Relaxed surfaces of Mn3Ti2V2Co (R-3m)

Miller indices refer to the conventional cell with roughly a = 4.1 Å, c = 20.2 Å. A slab's termination, or an adsorbate's site, needn't be the most stable one. Unless it was free, the lattice is the bulk crystal's, which may come from another functional.

A (0001) slab (4 Co, 12 Mn, 8 Ti and 8 V atoms, net moment 12.2 μB), relaxed in r2SCAN:
32
Lattice="4.2121 0 0 0 7.2956 0 0 0 28.9698" pbc="T T F"
Co 0 7.219 7.891
Ti 2.106 1.26 8.177
Ti 0 4.75 8.277
Mn 2.106 6.133 9.246
Mn 0 2.342 9.359
V 2.106 3.66 9.995
V 0 7.278 10.125
Mn 2.106 1.217 10.939
Mn 0 4.859 10.889
V 0 2.434 11.859
V 2.106 6.076 11.859
Mn 0 0.001 12.641
Mn 2.106 3.652 12.591
Ti 2.106 1.224 13.638
Ti 0 4.856 13.624
Co 0 2.435 14.495
Co 2.106 6.077 14.475
Ti 2.106 3.656 15.346
Ti 0 7.287 15.331
Mn 2.106 1.215 16.329
Mn 0 4.859 16.379
V 0 2.436 17.111
V 2.106 6.077 17.11
Mn 0 7.295 18.03
Mn 2.106 3.652 18.08
V 2.106 1.233 18.845
V 0 4.851 18.974
Mn 2.106 6.17 19.611
Mn 0 2.379 19.724
Ti 2.106 3.761 20.693
Ti 0 7.252 20.793
Co 2.106 1.293 21.079

A (0001) slab (2 Co, 6 Mn, 4 Ti and 4 V atoms, net moment 6.6 μB), relaxed in r2SCAN with the first 6 atoms held:
16
Lattice="4.2121 0 0 -2.106 3.6478 0 0 0 28.1248" pbc="T T F"
V 0 2.432 11.834
Mn 0 0 12.589
Ti 2.106 1.216 13.64
Co 0 2.432 14.485
Ti 0 0 15.33
Mn 2.106 1.216 16.381
Co 0 0 7.743
Ti 2.106 1.216 8.175
Mn 0 2.432 9.194
V 0 0 10.035
Mn 2.106 1.216 10.889
V 0 2.432 17.102
Mn 0 0 18.034
V 2.106 1.216 18.93
Mn 0 2.432 19.527
Ti 0 0 20.512

A (01-18) slab (5 Co, 15 Mn, 10 Ti and 10 V atoms, net moment 18 μB), relaxed in r2SCAN:
40
Lattice="4.2121 0 0 0 12.0636 0 0 0 23.5114" pbc="T T F"
Ti 2.106 1.923 7.357
V 2.106 4.93 7.441
Mn 0 9.451 7.421
Mn 0 6.474 7.517
V 2.106 8.008 7.488
Ti 2.106 11.125 7.456
Mn 0 3.528 7.629
Co 0 0.472 7.706
Mn 2.106 6.479 9.533
V 0 2.026 9.621
Mn 2.106 3.527 9.6
Ti 0 8.087 9.65
Co 2.106 9.592 9.592
Ti 0 11.059 9.571
Mn 2.106 0.621 9.67
V 0 5.054 9.652
Mn 0 3.545 11.693
Ti 2.106 8.121 11.714
V 2.106 11.141 11.729
Mn 0 0.596 11.756
V 2.106 2.115 11.782
Ti 2.106 5.135 11.797
Co 0 6.628 11.756
Mn 0 9.711 11.818
Mn 2.106 0.571 13.842
Ti 0 2.197 13.94
Co 2.106 3.664 13.92
Ti 0 5.168 13.861
V 0 8.202 13.859
Mn 2.106 9.729 13.912
V 0 11.23 13.891
Mn 2.106 6.777 13.978
Co 0 0.72 15.805
Mn 0 9.728 15.883
V 2.106 5.248 16.023
Mn 0 6.782 15.994
Ti 2.106 2.131 16.055
Mn 0 3.804 16.09
V 2.106 8.326 16.071
Ti 2.106 11.333 16.154

A (01-15) slab (8 Co, 24 Mn, 16 Ti and 16 V atoms, net moment 28.9 μB), relaxed in r2SCAN:
64
Lattice="8.4242 0 0 2.106 9.3738 0 0 0 25.8061" pbc="T T F"
Mn 2.108 9.274 7.474
V 4.251 7.856 7.788
V 8.387 7.86 7.787
Mn 2.106 6.544 8.203
Ti 4.217 4.911 8.335
Ti 8.419 4.913 8.327
Mn 6.319 6.477 8.277
Ti 4.209 2.086 9.016
Co 2.127 3.574 8.981
Co 6.296 3.575 8.993
Ti 8.425 2.139 9.067
Mn 2.074 0.506 9.433
Mn 6.35 0.513 9.43
V 6.318 8.546 9.81
V 2.106 8.516 9.85
Mn 4.213 7.01 10.126
Mn 8.423 7.013 10.121
V 2.107 5.541 10.489
V 6.316 5.54 10.51
Mn 4.209 4.174 10.857
Mn 8.426 4.178 10.863
Ti 2.114 2.571 11.143
Ti 6.309 2.575 11.146
Co 4.212 1.156 11.484
Co 8.424 1.15 11.509
Ti 4.217 9.065 11.917
Ti 8.42 9.07 11.911
Mn 2.103 7.491 12.167
Mn 6.321 7.502 12.163
V 4.213 6.13 12.583
V 8.423 6.127 12.583
Mn 2.108 4.643 12.899
Mn 6.316 4.641 12.907
V 4.211 3.154 13.223
V 8.425 3.157 13.223
Mn 2.103 1.782 13.643
Mn 6.322 1.793 13.639
Ti 4.208 0.219 13.889
Ti 8.429 0.214 13.895
Co 4.212 8.128 14.322
Co 8.425 8.134 14.297
Ti 2.115 6.709 14.66
Ti 6.311 6.713 14.663
Mn 4.215 5.11 14.949
Mn 8.422 5.106 14.943
V 2.108 3.745 15.296
V 6.317 3.743 15.317
Mn 4.211 2.274 15.68
Mn 8.425 2.271 15.685
V 2.107 0.738 15.996
V 6.318 0.768 15.956
Mn 2.074 8.772 16.376
Mn 6.35 8.778 16.373
Ti 8.424 7.145 16.739
Co 2.128 5.709 16.813
Co 6.297 5.71 16.825
Ti 4.216 7.199 16.79
Mn 2.105 2.807 17.529
Ti 4.208 4.373 17.471
Ti 8.429 4.371 17.479
Mn 6.318 2.741 17.603
V 4.174 1.429 18.018
V 8.462 1.424 18.019
Mn 6.316 0.011 18.332
